Relaxed structures from a DFT study of a vacancy of Si next to interstitial H in SiGe (F-43m); an ordered alloy

They can include metastable forms, forms that only their symmetry keeps from distorting, and reference structures, such as a clean host or a free molecule. Many lattices were held, and may come from another functional. Learned potentials proposed many of the starting structures, and made any amorphous part.

A supercell with the defect (108 Ge, 1 H and 107 Si atoms, charge -3), relaxed in r2SCAN:
216
Lattice="-0.0001 0 -16.6403 16.6402 0 0.0001 0 -16.6402 0" pbc="T T T"
Ge 5.549 -16.635 -16.638
Ge 2.778 -13.864 -16.637
Ge 0.011 -11.092 -16.632
Ge 5.548 -11.094 -16.633
Ge 2.778 -8.322 -16.633
Ge 8.317 -8.324 -16.637
Ge 13.871 -8.322 -16.637
Ge 0.002 -5.55 -16.638
Ge 5.543 -5.548 -16.637
Ge 11.093 -5.549 -16.638
Si 1.388 -15.253 -15.254
Si 12.477 -15.251 -15.253
Si 9.706 -12.473 -15.253
Si 15.249 -12.481 -15.258
Si 9.705 -6.936 -15.251
Si 6.933 -4.16 -15.251
Si 12.481 -4.161 -15.251
Si 4.162 -1.398 -15.265
Si 9.704 -1.383 -15.251
Si 15.255 -1.387 -15.252
Si 6.928 -15.24 -15.242
Si 4.161 -12.481 -15.238
Si 1.408 -9.718 -15.231
Si 6.934 -9.706 -15.239
Si 12.483 -9.708 -15.248
Si 4.172 -6.94 -15.245
Si 15.261 -6.941 -15.246
Si 1.392 -4.167 -15.248
Ge 8.321 -16.635 -13.861
Ge 11.089 -13.867 -13.864
Ge 16.636 -13.861 -13.871
Ge 8.31 -11.114 -13.854
Ge 13.874 -11.092 -13.856
Ge 0.012 -8.325 -13.855
Ge 11.091 -8.324 -13.861
Ge 2.777 -5.559 -13.859
Ge 8.317 -5.551 -13.862
Ge 13.87 -5.55 -13.864
Ge 0.002 -2.777 -13.865
Ge 5.55 -2.771 -13.861
Ge 11.092 -2.773 -13.864
Ge 2.78 -0.015 -13.881
Ge 13.866 0 -13.866
Ge 5.569 -13.84 -13.836
Ge 2.811 -11.08 -13.824
Ge 5.528 -8.342 -13.843
Si 4.168 -15.278 -12.505
Si 15.253 -15.253 -12.479
Si 9.691 -15.236 -12.464
Si 1.379 -12.478 -12.488
Si 12.478 -12.479 -12.477
Si 9.696 -9.708 -12.479
Si 15.275 -9.718 -12.458
Si 1.413 -6.96 -12.454
Si 6.934 -6.946 -12.478
Si 12.482 -6.937 -12.476
Si 4.163 -4.164 -12.476
Si 9.705 -4.161 -12.477
Si 15.259 -4.167 -12.474
Si 1.388 -1.388 -12.479
Si 6.928 -1.374 -12.467
Si 12.478 -1.385 -12.477
Si 6.88 -12.399 -12.412
Si 4.255 -9.779 -12.39
Ge 2.699 -13.963 -11.167
Ge 5.567 -16.609 -11.066
Ge 11.088 -16.638 -11.093
Ge 8.277 -13.859 -11.092
Ge 13.87 -13.864 -11.088
Ge 0.042 -11.079 -11.055
Ge 11.086 -11.096 -11.088
Ge 2.789 -8.379 -11.077
Ge 8.306 -8.337 -11.072
Ge 13.874 -8.322 -11.089
Ge 0.008 -5.559 -11.09
Ge 5.546 -5.559 -11.087
Ge 11.093 -5.549 -11.089
Ge 2.778 -2.772 -11.089
Ge 8.321 -2.77 -11.09
Ge 13.862 -2.782 -11.092
Ge 16.626 -0.016 -11.087
Ge 5.367 -11.308 -10.857
H 3.604 -13.111 -10.258
Si 6.877 -9.763 -9.768
Si 1.361 -15.279 -9.699
Si 12.476 -15.25 -9.705
Si 9.678 -12.476 -9.707
Si 15.27 -12.482 -9.705
Si 12.48 -9.71 -9.706
Si 4.164 -6.962 -9.703
Si 9.702 -6.938 -9.711
Si 15.262 -6.941 -9.694
Si 1.391 -4.164 -9.704
Si 6.93 -4.16 -9.707
Si 12.477 -4.162 -9.703
Si 4.159 -1.369 -9.708
Si 9.697 -1.376 -9.699
Si 15.242 -1.398 -9.705
Si 6.861 -15.159 -9.634
Si 1.477 -9.779 -9.612
Ge 5.33 -13.603 -8.537
Ge 3.01 -11.308 -8.499
Ge 8.291 -16.61 -8.35
Ge 2.8 -16.609 -8.3
Ge 13.869 -16.635 -8.318
Ge 11.083 -13.86 -8.324
Ge 0.031 -13.84 -8.298
Ge 8.281 -11.089 -8.322
Ge 13.874 -11.094 -8.319
Ge 5.547 -8.365 -8.32
Ge 0.025 -8.343 -8.339
Ge 11.09 -8.323 -8.317
Ge 2.78 -5.559 -8.321
Ge 8.317 -5.551 -8.319
Ge 13.87 -5.548 -8.323
Ge 0.006 -2.771 -8.317
Ge 5.546 -2.766 -8.321
Ge 11.09 -2.77 -8.324
Si 4.232 -15.159 -7.006
Si 6.867 -12.527 -7
Si 1.456 -12.4 -6.987
Si 4.099 -9.763 -6.99
Si 9.687 -15.247 -6.94
Si 15.265 -15.24 -6.939
Si 12.478 -12.479 -6.937
Si 9.693 -9.717 -6.945
Si 15.269 -9.707 -6.932
Si 1.389 -6.947 -6.933
Si 6.92 -6.949 -6.947
Si 12.481 -6.934 -6.935
Si 4.16 -4.16 -6.937
Si 9.702 -4.157 -6.936
Si 15.256 -4.16 -6.933
Si 1.4 -1.374 -6.939
Si 6.928 -1.364 -6.939
Si 12.476 -1.382 -6.935
Ge 5.516 -16.61 -5.576
Ge 11.085 -16.632 -5.554
Ge 2.775 -13.86 -5.59
Ge 8.292 -13.839 -5.575
Ge 0.014 -11.114 -5.557
Ge 5.545 -11.089 -5.585
Ge 2.795 -8.338 -5.561
Ge 13.871 -8.324 -5.55
Ge 11.091 -5.546 -5.55
Ge 8.312 -2.766 -5.554
Ge 0.006 -16.635 -5.546
Ge 13.868 -13.863 -5.547
Ge 11.089 -11.091 -5.549
Ge 8.318 -8.322 -5.549
Ge 0.005 -5.551 -5.55
Ge 5.548 -5.551 -5.55
Ge 2.777 -2.77 -5.546
Ge 13.868 -2.77 -5.549
Si 12.476 -15.25 -4.165
Si 1.402 -15.236 -4.176
Si 6.926 -15.247 -4.18
Si 4.16 -12.476 -4.189
Si 9.696 -12.484 -4.171
Si 15.255 -12.473 -4.161
Si 1.388 -9.708 -4.171
Si 6.922 -9.716 -4.174
Si 12.481 -9.708 -4.162
Si 4.156 -6.937 -4.164
Si 9.704 -6.934 -4.163
Si 15.256 -6.936 -4.161
Si 1.389 -4.161 -4.162
Si 6.931 -4.157 -4.165
Si 12.48 -4.159 -4.162
Si 4.168 -1.376 -4.17
Si 9.702 -1.382 -4.165
Si 15.256 -1.383 -4.163
Ge 2.774 -16.638 -2.779
Ge 8.312 -16.632 -2.781
Ge 13.866 -16.637 -2.777
Ge 0.003 -13.867 -2.777
Ge 5.543 -13.86 -2.784
Ge 11.089 -13.862 -2.778
Ge 2.779 -11.096 -2.781
Ge 8.318 -11.091 -2.778
Ge 13.868 -11.095 -2.77
Ge 0.005 -8.324 -2.775
Ge 5.549 -8.323 -2.777
Ge 11.093 -8.321 -2.774
Ge 2.778 -5.549 -2.773
Ge 8.317 -5.546 -2.776
Ge 13.869 -5.549 -2.774
Ge 0.003 -2.773 -2.775
Ge 5.542 -2.77 -2.777
Ge 11.091 -2.771 -2.776
Si 9.702 -15.25 -1.391
Si 15.254 -15.251 -1.389
Si 4.162 -15.25 -1.391
Si 1.39 -12.479 -1.389
Si 6.93 -12.479 -1.389
Si 12.478 -12.479 -1.389
Si 4.161 -9.709 -1.387
Si 9.705 -9.708 -1.386
Si 15.26 -9.708 -1.384
Si 1.391 -6.937 -1.385
Si 6.932 -6.934 -1.386
Si 12.481 -6.935 -1.386
Si 4.164 -4.162 -1.39
Si 9.705 -4.159 -1.387
Si 15.256 -4.161 -1.386
Si 1.39 -1.385 -1.389
Si 6.932 -1.382 -1.39
Si 12.479 -1.385 -1.388
Ge 11.09 -16.637 -0.001
Ge 8.32 -13.863 0.001
Ge 13.864 -13.865 -0.003
Ge 11.097 -11.095 0.001
Ge 2.775 -2.781 -0.004
Ge 8.317 -2.77 0.001
Ge 13.867 -2.774 0.001
Ge 0.001 0 -0.001
